Relaxed surfaces of YHf3N4 (P63/mmc)

Miller indices refer to the conventional cell with roughly a = 3.3 Å, c = 21.5 Å. A slab's termination, or an adsorbate's site, needn't be the most stable one. Unless it was free, the lattice is the bulk crystal's, which may come from another functional.

A (10-10) slab with OH added as an adsorbate (1 H, 36 Hf, 48 N, 1 O and 12 Y atoms), relaxed in RPBE with the first 54 atoms held:
98
Lattice="6.5535 0 0 0 21.6988 0 0 0 28.5428" pbc="T T F"
Y 0 16.274 6.499
Y 3.277 16.274 6.499
N 1.638 14.666 7.357
N 4.915 14.666 7.357
N 1.638 17.882 7.357
N 4.915 17.882 7.357
Hf 0 13.56 8.371
Hf 3.277 13.56 8.371
Hf 0 18.988 8.371
Hf 3.277 18.988 8.371
N 1.638 12.096 9.205
N 4.915 12.096 9.205
N 1.638 20.452 9.205
N 4.915 20.452 9.205
Y 1.638 16.274 9.262
Y 4.915 16.274 9.262
Hf 0 0 10.184
Hf 3.277 0 10.184
Hf 0 10.849 10.184
Hf 3.277 10.849 10.184
N 0 14.702 10.184
N 3.277 14.702 10.184
N 0 17.846 10.184
N 3.277 17.846 10.184
N 1.638 1.309 11.13
N 4.915 1.309 11.13
N 1.638 9.54 11.13
N 4.915 9.54 11.13
Hf 1.638 13.491 11.13
Hf 4.915 13.491 11.13
Hf 1.638 19.057 11.13
Hf 4.915 19.057 11.13
Hf 0 2.642 12.075
Hf 3.277 2.642 12.075
Hf 0 8.207 12.075
Hf 3.277 8.207 12.075
N 0 12.158 12.075
N 3.277 12.158 12.075
Y 0 16.274 12.075
Y 3.277 16.274 12.075
N 0 20.39 12.075
N 3.277 20.39 12.075
Hf 1.638 0 13.021
Hf 4.915 0 13.021
N 1.638 3.853 13.021
N 4.915 3.853 13.021
N 1.638 6.997 13.021
N 4.915 6.997 13.021
Hf 1.638 10.849 13.021
Hf 4.915 10.849 13.021
N 1.638 14.702 13.021
N 4.915 14.702 13.021
N 1.638 17.846 13.021
N 4.915 17.846 13.021
N 0 1.372 13.849
N 3.277 1.372 13.849
Y 3.278 5.425 13.764
Y 6.552 5.425 13.764
N 0 9.477 13.849
N 3.277 9.477 13.849
Hf 0 13.391 13.837
Hf 3.277 13.391 13.837
Hf -0.001 19.158 13.837
Hf 3.277 19.158 13.837
Hf 1.638 2.645 14.848
Hf 4.915 2.648 14.849
Hf 1.638 8.204 14.848
Hf 4.915 8.202 14.848
N 1.638 12.208 14.968
N 4.915 12.21 14.969
N 1.638 20.34 14.968
N 4.915 20.338 14.969
Hf 3.278 0.081 15.675
Hf 6.552 0.081 15.675
Hf 3.278 10.768 15.675
Hf 6.553 10.768 15.675
N 3.281 3.856 15.789
N 6.549 3.856 15.789
N 3.281 6.994 15.788
N 6.549 6.994 15.788
Y 1.638 5.424 16.658
Y 4.915 5.425 16.698
N 1.638 1.283 16.758
N 4.915 1.278 16.761
N 1.638 9.567 16.758
N 4.915 9.571 16.759
Hf -0.001 2.721 17.589
Hf 3.277 2.721 17.589
Hf 3.278 8.129 17.588
Hf 6.553 8.129 17.588
N 1.638 3.844 18.55
N 4.915 3.843 18.626
N 1.638 7.002 18.55
N 4.915 7.01 18.622
Y 0.063 5.428 19.533
Y 3.214 5.428 19.533
O 1.638 5.486 21.23
H 1.638 5.083 22.108

A (10-10) slab with OH added as an adsorbate (1 H, 36 Hf, 48 N, 1 O and 12 Y atoms), relaxed in RPBE with the first 54 atoms held:
98
Lattice="6.5535 0 0 0 21.6988 0 0 0 28.5428" pbc="T T F"
Y 0 16.274 6.499
Y 3.277 16.274 6.499
N 1.638 14.666 7.357
N 4.915 14.666 7.357
N 1.638 17.882 7.357
N 4.915 17.882 7.357
Hf 0 13.56 8.371
Hf 3.277 13.56 8.371
Hf 0 18.988 8.371
Hf 3.277 18.988 8.371
N 1.638 12.096 9.205
N 4.915 12.096 9.205
N 1.638 20.452 9.205
N 4.915 20.452 9.205
Y 1.638 16.274 9.262
Y 4.915 16.274 9.262
Hf 0 0 10.184
Hf 3.277 0 10.184
Hf 0 10.849 10.184
Hf 3.277 10.849 10.184
N 0 14.702 10.184
N 3.277 14.702 10.184
N 0 17.846 10.184
N 3.277 17.846 10.184
N 1.638 1.309 11.13
N 4.915 1.309 11.13
N 1.638 9.54 11.13
N 4.915 9.54 11.13
Hf 1.638 13.491 11.13
Hf 4.915 13.491 11.13
Hf 1.638 19.057 11.13
Hf 4.915 19.057 11.13
Hf 0 2.642 12.075
Hf 3.277 2.642 12.075
Hf 0 8.207 12.075
Hf 3.277 8.207 12.075
N 0 12.158 12.075
N 3.277 12.158 12.075
Y 0 16.274 12.075
Y 3.277 16.274 12.075
N 0 20.39 12.075
N 3.277 20.39 12.075
Hf 1.638 0 13.021
Hf 4.915 0 13.021
N 1.638 3.853 13.021
N 4.915 3.853 13.021
N 1.638 6.997 13.021
N 4.915 6.997 13.021
Hf 1.638 10.849 13.021
Hf 4.915 10.849 13.021
N 1.638 14.702 13.021
N 4.915 14.702 13.021
N 1.638 17.846 13.021
N 4.915 17.846 13.021
N 3.277 1.371 13.848
Y 0 5.425 13.767
Y 3.277 5.425 13.755
N 3.277 9.478 13.848
Hf 0 13.393 13.836
Hf 3.277 13.39 13.836
Hf 0 19.156 13.836
Hf 3.277 19.158 13.836
N 0 1.371 13.851
N 0 9.479 13.851
Hf 1.64 2.645 14.846
Hf 4.914 2.645 14.846
Hf 1.64 8.204 14.846
Hf 4.914 8.204 14.846
N 1.637 12.209 14.968
N 4.916 12.209 14.968
N 1.637 20.339 14.968
N 4.916 20.339 14.968
Hf 0 0.079 15.675
Hf 3.277 0.084 15.677
Hf 0 10.77 15.675
Hf 3.277 10.765 15.677
N 0 3.854 15.8
N 3.277 3.854 15.779
N 0 6.996 15.8
N 3.277 6.996 15.78
Y 1.654 5.425 16.671
Y 4.9 5.425 16.671
N 1.638 1.282 16.761
N 4.916 1.282 16.761
N 1.638 9.567 16.761
N 4.916 9.567 16.761
Hf 0 2.71 17.586
Hf 3.277 2.723 17.585
Hf 0 8.138 17.587
Hf 3.277 8.127 17.585
N 1.643 3.849 18.59
N 4.91 3.849 18.59
N 1.643 7 18.59
N 4.91 7 18.59
Y 3.277 5.425 19.446
Y 0 5.423 19.572
O 0 5.422 21.655
H 0 5.406 22.617

A (0001) slab with S added as an adsorbate (24 Hf, 32 N, 1 S and 8 Y atoms), relaxed in RPBE with the first 34 atoms held:
65
Lattice="3.2767 5.6755 0 -3.2767 5.6755 0 0 0 36.9988" pbc="T T F"
Y -1.638 6.796 6.584
Y 1.638 6.796 6.584
N 0 0.073 7.913
N 0 5.748 7.913
N -1.638 8.434 8.065
N 1.638 8.434 8.065
Hf -1.638 4.691 9.061
Hf 1.638 4.691 9.061
Hf 0 1.926 9.247
Hf 0 7.601 9.247
N 0 3.797 10.499
N -1.638 6.572 10.516
N 1.638 6.572 10.516
N 0 9.473 10.499
Hf 0 5.644 11.807
Hf -1.638 8.501 11.824
Hf 1.638 8.501 11.824
Hf 0 11.32 11.807
N 0 1.871 13.13
N -1.638 4.726 13.129
N 1.638 4.726 13.129
N 0 7.546 13.13
Hf 0 3.77 14.46
Hf -1.638 6.612 14.472
Hf 1.638 6.612 14.472
Hf 0 9.445 14.46
N 0 5.663 15.672
N -1.638 8.497 15.676
N 1.638 8.497 15.676
N 0 11.338 15.672
Y -1.638 4.721 17.247
Y 1.638 4.721 17.247
Y 0 1.883 17.252
Y 0 7.558 17.252
N 0 5.658 18.829
N -1.638 8.5 18.828
N 1.638 8.5 18.828
N 0 11.333 18.829
Hf 0 3.77 20.022
Hf -1.638 6.605 20.028
Hf 1.638 6.605 20.028
Hf 0 9.446 20.022
N 0.001 1.89 21.365
N -1.638 4.709 21.364
N 1.638 4.707 21.364
N -0.001 7.565 21.365
Hf 0 5.669 22.673
Hf -1.638 8.484 22.687
Hf 1.638 8.484 22.691
Hf 0 11.345 22.673
N 0 3.731 23.976
N -1.638 6.631 24.001
N 1.638 6.639 24.002
N 0 9.406 23.976
Hf 1.638 4.762 25.25
Hf -1.638 4.752 25.275
Hf -0.007 1.843 25.436
Hf 0.007 7.519 25.436
N 0 5.595 26.402
N 0 11.27 26.402
N -1.638 2.897 26.588
N 1.638 2.918 26.562
Y 0.06 3.931 27.957
Y -0.06 9.607 27.957
S 1.638 4.245 29.948

A (10-12) slab with S added as an adsorbate (48 Hf, 64 N, 1 S and 16 Y atoms), relaxed in RPBE with the first 64 atoms held:
129
Lattice="6.5535 0 0 0 22.4287 0 0 0 30.9767" pbc="T T F"
N 0 17.123 6.784
N 3.277 17.123 6.784
Hf 1.638 17.963 7.704
Hf 4.915 17.963 7.704
Y 0 15.146 7.883
Y 3.277 15.146 7.883
N 1.638 13.425 8.433
N 4.915 13.425 8.433
N 0 19.187 9.008
N 3.277 19.187 9.008
Hf 0 12.147 9.201
Hf 3.277 12.147 9.201
N 1.638 16.454 9.198
N 4.915 16.454 9.198
N 1.638 10.592 9.663
N 4.915 10.592 9.663
Hf 1.638 20.067 10.233
Hf 4.915 20.067 10.233
Hf 0 9.199 10.363
Hf 3.277 9.199 10.363
Hf 0 17.333 10.476
Hf 3.277 17.333 10.476
N 1.638 7.661 10.696
N 4.915 7.661 10.696
Y 1.638 14.536 10.727
Y 4.915 14.536 10.727
N 0 12.814 11.218
N 3.277 12.814 11.218
N 0 21.191 11.322
N 3.277 21.191 11.322
Hf 0 6.208 11.353
Hf 3.277 6.208 11.353
N 1.638 18.475 11.634
N 4.915 18.475 11.634
N 1.638 4.726 11.671
N 4.915 4.726 11.671
Hf 1.638 11.444 11.922
Hf 4.915 11.444 11.922
N 0 15.766 12.036
N 3.277 15.766 12.036
Y 0 3.019 12.12
Y 3.277 3.019 12.12
N 0 9.904 12.362
N 3.277 9.904 12.362
Hf 1.638 22.296 12.491
Hf 4.915 22.296 12.491
Hf 0 19.497 12.927
Hf 3.277 19.497 12.927
Hf 1.638 8.429 12.98
Hf 4.915 8.429 12.98
Hf 1.638 16.75 13.231
Hf 4.915 16.75 13.231
N 0 6.835 13.332
N 3.277 6.835 13.332
Y 0 13.852 13.553
Y 3.277 13.852 13.553
N 0 0.839 13.666
N 3.277 0.839 13.666
Hf 1.638 5.293 13.958
Hf 4.915 5.293 13.958
N 1.638 20.666 13.987
N 4.915 20.666 13.987
N 1.638 12.125 14.102
N 4.915 12.125 14.102
N 0 3.84 14.377
N 3.277 3.838 14.376
Hf 0 10.677 14.527
Hf 3.277 10.674 14.522
N 3.277 17.732 14.488
N 0 17.75 14.469
N 1.621 15.129 14.84
N 4.933 15.13 14.839
Y 1.638 2.111 14.921
Y 4.916 2.111 14.921
N 1.637 9.124 15.144
N 4.917 9.124 15.144
Hf 0 21.644 15.246
Hf 3.277 21.652 15.248
Hf 0 7.534 15.498
Hf 3.277 7.537 15.494
Hf 1.634 18.913 15.548
Hf 4.92 18.914 15.547
Hf 0 16.088 16.036
Hf 3.277 16.143 15.957
N 1.637 6.058 16.115
N 4.917 6.058 16.115
N 1.638 0.207 16.44
N 4.915 0.207 16.44
Y 1.624 12.945 16.421
Y 4.929 12.945 16.421
Hf 0 4.516 16.557
Hf 3.277 4.518 16.555
N 0 11.178 16.765
N 3.276 11.23 16.814
N 3.277 19.926 16.845
N 0 19.925 16.852
Hf 1.639 9.743 17.126
Hf 4.914 9.743 17.126
N 1.663 17.258 17.122
N 4.89 17.258 17.122
N 1.639 3.152 17.259
N 4.915 3.152 17.259
Y 0 1.429 17.751
Y 3.277 1.429 17.751
N 0 8.29 17.778
N 3.277 8.292 17.783
S 6.552 14.437 17.994
Hf 1.639 21.068 18.001
Hf 4.915 21.068 18.001
Hf 1.638 6.758 18.118
Hf 4.916 6.758 18.118
Hf 0 18.331 18.246
Hf 3.277 18.34 18.244
N 0 5.369 18.816
N 3.277 5.369 18.816
Hf 1.638 3.816 19.278
Hf 4.916 3.816 19.278
N 0 21.943 19.283
N 3.277 21.945 19.283
N 1.635 19.214 19.468
N 4.919 19.215 19.468
N 0 2.54 20.046
N 3.277 2.541 20.046
Y 1.639 0.82 20.596
Y 4.916 0.82 20.596
Hf 0.001 20.433 20.775
Hf 3.278 20.435 20.775
N 1.639 21.274 21.694
N 4.916 21.274 21.694

A (10-10) slab with S added as an adsorbate (36 Hf, 48 N, 1 S and 12 Y atoms), relaxed in RPBE with the first 54 atoms held:
97
Lattice="6.5535 0 0 0 21.6988 0 0 0 28.5428" pbc="T T F"
Y 0 16.274 6.499
Y 3.277 16.274 6.499
N 1.638 14.666 7.357
N 4.915 14.666 7.357
N 1.638 17.882 7.357
N 4.915 17.882 7.357
Hf 0 13.56 8.371
Hf 3.277 13.56 8.371
Hf 0 18.988 8.371
Hf 3.277 18.988 8.371
N 1.638 12.096 9.205
N 4.915 12.096 9.205
N 1.638 20.452 9.205
N 4.915 20.452 9.205
Y 1.638 16.274 9.262
Y 4.915 16.274 9.262
Hf 0 0 10.184
Hf 3.277 0 10.184
Hf 0 10.849 10.184
Hf 3.277 10.849 10.184
N 0 14.702 10.184
N 3.277 14.702 10.184
N 0 17.846 10.184
N 3.277 17.846 10.184
N 1.638 1.309 11.13
N 4.915 1.309 11.13
N 1.638 9.54 11.13
N 4.915 9.54 11.13
Hf 1.638 13.491 11.13
Hf 4.915 13.491 11.13
Hf 1.638 19.057 11.13
Hf 4.915 19.057 11.13
Hf 0 2.642 12.075
Hf 3.277 2.642 12.075
Hf 0 8.207 12.075
Hf 3.277 8.207 12.075
N 0 12.158 12.075
N 3.277 12.158 12.075
Y 0 16.274 12.075
Y 3.277 16.274 12.075
N 0 20.39 12.075
N 3.277 20.39 12.075
Hf 1.638 0 13.021
Hf 4.915 0 13.021
N 1.638 3.853 13.021
N 4.915 3.853 13.021
N 1.638 6.997 13.021
N 4.915 6.997 13.021
Hf 1.638 10.849 13.021
Hf 4.915 10.849 13.021
N 1.638 14.702 13.021
N 4.915 14.702 13.021
N 1.638 17.846 13.021
N 4.915 17.846 13.021
N 0.001 1.371 13.848
N 3.275 1.371 13.848
Y 0.002 5.425 13.764
Y 3.275 5.425 13.764
N 0.001 9.478 13.849
N 3.275 9.478 13.849
Hf 0 13.392 13.835
Hf 3.277 13.392 13.835
Hf 0 19.156 13.835
Hf 3.277 19.156 13.835
Hf 1.638 2.648 14.848
Hf 4.915 2.643 14.847
Hf 1.638 8.201 14.848
Hf 4.915 8.207 14.847
N 1.639 12.207 14.964
N 4.915 12.21 14.966
N 1.638 20.342 14.964
N 4.915 20.338 14.966
Hf 0 0.08 15.674
Hf 3.277 0.08 15.675
Hf 0 10.77 15.674
Hf 3.277 10.77 15.674
N 0.007 3.856 15.8
N 3.27 3.856 15.8
N 0.007 6.994 15.8
N 3.27 6.994 15.8
N 1.639 1.272 16.749
Y 1.638 5.425 16.714
Y 4.915 5.425 16.659
N 1.639 9.577 16.748
N 4.915 1.275 16.763
N 4.916 9.574 16.762
Hf 0.002 2.71 17.591
Hf 3.274 2.71 17.591
Hf 0.002 8.139 17.591
Hf 3.275 8.14 17.591
N 4.915 3.872 18.499
N 4.915 6.978 18.499
N 1.638 3.817 18.585
N 1.638 7.033 18.584
Y 3.362 5.424 19.606
Y 6.469 5.424 19.605
S 4.916 5.424 21.666

A (0001) slab with O added as an adsorbate (24 Hf, 32 N, 1 O and 8 Y atoms), relaxed in RPBE with the first 34 atoms held:
65
Lattice="3.2767 5.6755 0 -3.2767 5.6755 0 0 0 36.9988" pbc="T T F"
Y -1.638 6.796 6.584
Y 1.638 6.796 6.584
N 0 0.073 7.913
N 0 5.748 7.913
N -1.638 8.434 8.065
N 1.638 8.434 8.065
Hf -1.638 4.691 9.061
Hf 1.638 4.691 9.061
Hf 0 1.926 9.247
Hf 0 7.601 9.247
N 0 3.797 10.499
N -1.638 6.572 10.516
N 1.638 6.572 10.516
N 0 9.473 10.499
Hf 0 5.644 11.807
Hf -1.638 8.501 11.824
Hf 1.638 8.501 11.824
Hf 0 11.32 11.807
N 0 1.871 13.13
N -1.638 4.726 13.129
N 1.638 4.726 13.129
N 0 7.546 13.13
Hf 0 3.77 14.46
Hf -1.638 6.612 14.472
Hf 1.638 6.612 14.472
Hf 0 9.445 14.46
N 0 5.663 15.672
N -1.638 8.497 15.676
N 1.638 8.497 15.676
N 0 11.338 15.672
Y -1.638 4.721 17.247
Y 1.638 4.721 17.247
Y 0 1.883 17.252
Y 0 7.558 17.252
N 0 5.659 18.829
N -1.638 8.501 18.829
N 1.638 8.5 18.829
N -0.001 11.334 18.83
Hf -0.001 3.772 20.023
Hf -1.638 6.605 20.029
Hf 1.638 6.606 20.028
Hf 0.001 9.447 20.023
N -0.001 1.889 21.364
N -1.638 4.708 21.362
N 1.638 4.711 21.363
N 0.001 7.564 21.364
Hf 0 5.669 22.672
Hf -1.638 8.487 22.692
Hf 1.638 8.486 22.685
Hf 0 11.344 22.672
N 0.001 3.733 23.978
N -1.638 6.642 24.005
N 1.638 6.632 24.001
N -0.001 9.409 23.978
Hf -1.639 4.758 25.244
Hf 1.638 4.75 25.282
Hf 0.012 1.847 25.437
Hf -0.012 7.522 25.436
N -0.002 5.598 26.408
N 0.001 11.274 26.408
N -1.638 2.913 26.542
N 1.638 2.889 26.572
Y -0.089 3.947 27.987
Y 0.089 9.623 27.987
O -1.638 4.161 29.336

A (10-12) slab with O added as an adsorbate (48 Hf, 64 N, 1 O and 16 Y atoms), relaxed in RPBE with the first 64 atoms held:
129
Lattice="6.5535 0 0 0 22.4287 0 0 0 30.9767" pbc="T T F"
N 0 17.123 6.784
N 3.277 17.123 6.784
Hf 1.638 17.963 7.704
Hf 4.915 17.963 7.704
Y 0 15.146 7.883
Y 3.277 15.146 7.883
N 1.638 13.425 8.433
N 4.915 13.425 8.433
N 0 19.187 9.008
N 3.277 19.187 9.008
Hf 0 12.147 9.201
Hf 3.277 12.147 9.201
N 1.638 16.454 9.198
N 4.915 16.454 9.198
N 1.638 10.592 9.663
N 4.915 10.592 9.663
Hf 1.638 20.067 10.233
Hf 4.915 20.067 10.233
Hf 0 9.199 10.363
Hf 3.277 9.199 10.363
Hf 0 17.333 10.476
Hf 3.277 17.333 10.476
N 1.638 7.661 10.696
N 4.915 7.661 10.696
Y 1.638 14.536 10.727
Y 4.915 14.536 10.727
N 0 12.814 11.218
N 3.277 12.814 11.218
N 0 21.191 11.322
N 3.277 21.191 11.322
Hf 0 6.208 11.353
Hf 3.277 6.208 11.353
N 1.638 18.475 11.634
N 4.915 18.475 11.634
N 1.638 4.726 11.671
N 4.915 4.726 11.671
Hf 1.638 11.444 11.922
Hf 4.915 11.444 11.922
N 0 15.766 12.036
N 3.277 15.766 12.036
Y 0 3.019 12.12
Y 3.277 3.019 12.12
N 0 9.904 12.362
N 3.277 9.904 12.362
Hf 1.638 22.296 12.491
Hf 4.915 22.296 12.491
Hf 0 19.497 12.927
Hf 3.277 19.497 12.927
Hf 1.638 8.429 12.98
Hf 4.915 8.429 12.98
Hf 1.638 16.75 13.231
Hf 4.915 16.75 13.231
N 0 6.835 13.332
N 3.277 6.835 13.332
Y 0 13.852 13.553
Y 3.277 13.852 13.553
N 0 0.839 13.666
N 3.277 0.839 13.666
Hf 1.638 5.293 13.958
Hf 4.915 5.293 13.958
N 1.638 20.666 13.987
N 4.915 20.666 13.987
N 1.638 12.125 14.102
N 4.915 12.125 14.102
N 0 3.839 14.376
N 3.277 3.839 14.376
Hf 0 10.668 14.524
Hf 3.277 10.678 14.528
N 0 17.742 14.48
N 3.277 17.732 14.482
N 1.624 15.127 14.819
N 4.929 15.127 14.819
Y 1.638 2.112 14.921
Y 4.916 2.112 14.921
N 1.637 9.132 15.148
N 4.916 9.132 15.148
Hf 0 21.64 15.252
Hf 3.277 21.646 15.251
Hf 0 7.54 15.5
Hf 3.277 7.544 15.495
Hf 1.633 18.902 15.548
Hf 4.921 18.902 15.549
Hf 3.276 16.141 15.962
N 1.639 6.059 16.113
N 4.915 6.059 16.113
Hf 0 16.01 16.089
N 1.638 0.205 16.439
N 4.916 0.205 16.439
Y 1.606 12.985 16.408
Y 4.947 12.985 16.408
Hf 0 4.518 16.555
Hf 3.277 4.519 16.554
N 0 11.2 16.794
N 3.276 11.233 16.818
N 0 19.925 16.84
N 3.277 19.911 16.848
Hf 1.642 9.754 17.13
Hf 4.911 9.754 17.13
N 4.912 17.206 17.15
O 6.553 14.311 17.215
N 1.642 17.206 17.15
N 1.639 3.152 17.257
N 4.915 3.152 17.257
Y 0 1.426 17.75
Y 3.277 1.424 17.75
N 0 8.296 17.778
N 3.277 8.299 17.782
Hf 1.642 21.06 17.999
Hf 4.911 21.06 17.999
Hf 1.637 6.76 18.115
Hf 4.916 6.76 18.115
Hf 0 18.34 18.241
Hf 3.277 18.33 18.25
N 0 5.37 18.816
N 3.277 5.37 18.815
Hf 1.638 3.817 19.275
Hf 4.916 3.817 19.275
N 0 21.941 19.28
N 3.277 21.944 19.282
N 1.638 19.208 19.472
N 4.916 19.208 19.472
N 0 2.539 20.043
N 3.277 2.54 20.044
Y 1.637 0.817 20.593
Y 4.914 0.817 20.593
Hf 3.275 20.432 20.772
Hf 6.552 20.431 20.771
N 1.638 21.272 21.692
N 4.915 21.272 21.692

A (10-10) slab with O added as an adsorbate (36 Hf, 48 N, 1 O and 12 Y atoms), relaxed in RPBE with the first 54 atoms held:
97
Lattice="6.5535 0 0 0 21.6988 0 0 0 28.5428" pbc="T T F"
Y 0 16.274 6.499
Y 3.277 16.274 6.499
N 1.638 14.666 7.357
N 4.915 14.666 7.357
N 1.638 17.882 7.357
N 4.915 17.882 7.357
Hf 0 13.56 8.371
Hf 3.277 13.56 8.371
Hf 0 18.988 8.371
Hf 3.277 18.988 8.371
N 1.638 12.096 9.205
N 4.915 12.096 9.205
N 1.638 20.452 9.205
N 4.915 20.452 9.205
Y 1.638 16.274 9.262
Y 4.915 16.274 9.262
Hf 0 0 10.184
Hf 3.277 0 10.184
Hf 0 10.849 10.184
Hf 3.277 10.849 10.184
N 0 14.702 10.184
N 3.277 14.702 10.184
N 0 17.846 10.184
N 3.277 17.846 10.184
N 1.638 1.309 11.13
N 4.915 1.309 11.13
N 1.638 9.54 11.13
N 4.915 9.54 11.13
Hf 1.638 13.491 11.13
Hf 4.915 13.491 11.13
Hf 1.638 19.057 11.13
Hf 4.915 19.057 11.13
Hf 0 2.642 12.075
Hf 3.277 2.642 12.075
Hf 0 8.207 12.075
Hf 3.277 8.207 12.075
N 0 12.158 12.075
N 3.277 12.158 12.075
Y 0 16.274 12.075
Y 3.277 16.274 12.075
N 0 20.39 12.075
N 3.277 20.39 12.075
Hf 1.638 0 13.021
Hf 4.915 0 13.021
N 1.638 3.853 13.021
N 4.915 3.853 13.021
N 1.638 6.997 13.021
N 4.915 6.997 13.021
Hf 1.638 10.849 13.021
Hf 4.915 10.849 13.021
N 1.638 14.702 13.021
N 4.915 14.702 13.021
N 1.638 17.846 13.021
N 4.915 17.846 13.021
N 3.278 1.371 13.849
N 6.552 1.371 13.849
Y 3.28 5.425 13.767
Y 6.551 5.425 13.767
N 3.278 9.478 13.849
N 6.552 9.478 13.849
Hf 0 13.393 13.835
Hf 3.277 13.393 13.835
Hf 0 19.156 13.835
Hf 3.276 19.156 13.835
Hf 1.638 2.643 14.848
Hf 4.915 2.65 14.85
Hf 1.638 8.207 14.848
Hf 4.915 8.199 14.85
N 1.638 12.212 14.966
N 4.915 12.209 14.963
N 1.638 20.336 14.966
N 4.915 20.339 14.963
Hf 0 0.078 15.672
Hf 3.276 0.078 15.672
Hf 0 10.772 15.672
Hf 3.276 10.772 15.672
N 3.283 3.858 15.804
N 6.547 3.858 15.804
N 3.283 6.991 15.804
N 6.547 6.991 15.804
Y 1.638 5.425 16.662
Y 4.915 5.425 16.732
N 1.638 1.27 16.761
N 4.915 1.27 16.751
N 1.638 9.578 16.761
N 4.915 9.579 16.751
Hf 3.282 2.702 17.589
Hf 6.549 2.702 17.589
Hf 3.281 8.146 17.59
Hf 6.549 8.146 17.59
N 1.638 3.859 18.493
N 1.638 6.992 18.492
N 4.915 3.797 18.599
N 4.915 7.05 18.599
Y 0.126 5.425 19.642
Y 3.15 5.425 19.642
O 1.638 5.427 21.063

A (0001) slab (12 Hf, 16 N and 4 Y atoms), relaxed in r2SCAN:
32
Lattice="3.2425 0 0 0 5.6161 0 0 0 36.7892" pbc="T T F"
Y 1.621 4.501 7.817
N 0 5.537 9.167
N 1.621 2.889 9.318
Hf 1.621 0.972 10.283
Hf 0 3.712 10.477
N 0 1.853 11.711
N 1.621 4.735 11.727
Hf 0 0.028 13.008
Hf 1.621 2.823 13.025
N 1.621 0.941 14.315
N 0 3.763 14.318
Hf 0 1.888 15.634
Hf 1.621 4.69 15.644
N 0 0.015 16.824
N 1.621 2.826 16.828
Y 1.621 0.947 18.392
Y 0 3.755 18.397
N 0 0.018 19.962
N 1.621 2.823 19.965
Hf 0 1.882 21.145
Hf 1.621 4.696 21.155
N 1.621 0.955 22.472
N 0 3.75 22.474
Hf 0 0.015 23.764
Hf 1.621 2.836 23.781
N 0 1.927 25.063
N 1.621 4.661 25.078
Hf 1.621 0.904 26.313
Hf 0 3.78 26.506
N 0 0.081 27.471
N 1.621 2.729 27.622
Y 0 1.693 28.972

A (0001) slab with F added as an adsorbate (1 F, 24 Hf, 32 N and 8 Y atoms), relaxed in r2SCAN with the first 34 atoms held:
65
Lattice="3.2425 5.6161 0 -3.2425 5.6161 0 0 0 36.7892" pbc="T T F"
Y -1.621 4.501 6.567
Y 1.621 4.501 6.567
N 0 5.537 7.917
N 0 11.154 7.917
N -1.621 2.889 8.068
N 1.621 2.889 8.068
Hf -1.621 6.588 9.033
Hf 1.621 6.588 9.033
Hf 0 3.712 9.227
Hf 0 9.328 9.227
N 0 1.853 10.461
N -1.621 4.735 10.477
N 1.621 4.735 10.477
N 0 7.469 10.461
Hf 0 0.028 11.758
Hf -1.621 2.823 11.775
Hf 1.621 2.823 11.775
Hf 0 5.644 11.758
N 0 3.763 13.068
N -1.621 6.558 13.065
N 1.621 6.558 13.065
N 0 9.38 13.068
Hf 0 1.888 14.384
Hf -1.621 4.69 14.394
Hf 1.621 4.69 14.394
Hf 0 7.504 14.384
N 0 0.015 15.574
N -1.621 2.826 15.578
N 1.621 2.826 15.578
N 0 5.631 15.574
Y 0 3.755 17.147
Y -1.621 6.563 17.142
Y 1.621 6.563 17.142
Y 0 9.371 17.147
N 0.001 0.018 18.717
N -1.621 2.824 18.717
N 1.621 2.823 18.718
N -0.001 5.634 18.717
Hf -0.001 1.884 19.889
Hf -1.621 4.697 19.895
Hf 1.621 4.698 19.897
Hf 0.001 7.5 19.888
N -0.002 3.751 21.221
N -1.622 6.57 21.219
N 1.621 6.573 21.215
N 0.002 9.367 21.221
Hf -0.004 0.016 22.518
Hf -1.622 2.833 22.534
Hf 1.621 2.836 22.536
Hf 0.003 5.632 22.518
N 0 1.929 23.813
N -1.622 4.664 23.825
N 1.621 4.656 23.832
N -0.001 7.545 23.812
Hf 1.62 6.525 25.047
Hf -1.622 6.523 25.067
Hf 0.008 3.784 25.249
Hf -0.009 9.4 25.249
N -0.005 0.079 26.218
N 0.003 5.695 26.218
N -1.622 8.35 26.373
N 1.621 8.354 26.366
Y -0.036 1.699 27.723
Y 0.033 7.315 27.722
F 1.62 7.082 29.23
